Relaxed crystal structures

MoCr3C2N2 (Fmm2), relaxed in r2SCAN:
{"group": "Fmm2", "cell": {"a": 5.515, "b": 5.298, "c": 9.522}, "sites": [["Mo", "4a", 0, 0, 0], ["Cr", "4a", 0, 0, 0.4997], ["Cr", "8d", 0.251, 0, 0.2478], ["N", "8c", 0, 0.2548, 0.1677], ["C", "8b", 0.25, 0.25, 0.4115]]}
